Relaxed point defects in V3P (P42/n)

Each is one defect in a periodic cell, named by the atoms that it adds and removes. Nearby atoms may have rearranged, and its site needn't be the most stable one. Unless it was free, the lattice is the bulk crystal's, which may come from another functional.

One interstitial He atom (HeP8V24), relaxed in r2SCAN with the lattice free:
33
Lattice="0.0009 0.0027 4.7218 9.3489 0.0016 0.0018 0.0016 9.3415 0.0053" pbc="T T T"
V 0.895 2.302 0.017
P 7.124 5.113 0.029
V 3.663 2.431 0.065
V 0.291 5.183 1.117
V 3.071 6.156 1.084
V 1.501 7.866 1.079
V 4.131 8.768 1.097
V 8.837 0.361 1.195
V 6.168 1.694 1.172
V 7.825 3.178 1.219
V 5.128 4.393 1.202
He 5.505 0.159 2.123
V 2.37 0.989 2.304
V 2.203 3.747 2.286
P 5.017 6.83 2.274
P 8.951 7.163 2.289
P 0.349 2.215 2.387
P 4.235 2.571 2.426
V 7.061 5.662 2.377
V 6.977 8.345 2.386
V 3.139 7.826 3.445
V 4.129 5.027 3.49
V 1.45 6.25 3.452
V 0.436 9.037 3.476
V 7.775 1.556 3.594
V 6.196 3.248 3.595
V 8.977 4.224 3.557
V 4.864 0.596 3.729
P 2.382 0.432 4.645
P 2.12 4.306 4.632
V 5.581 6.999 4.645
V 8.372 7.105 4.664
P 6.881 8.997 4.709
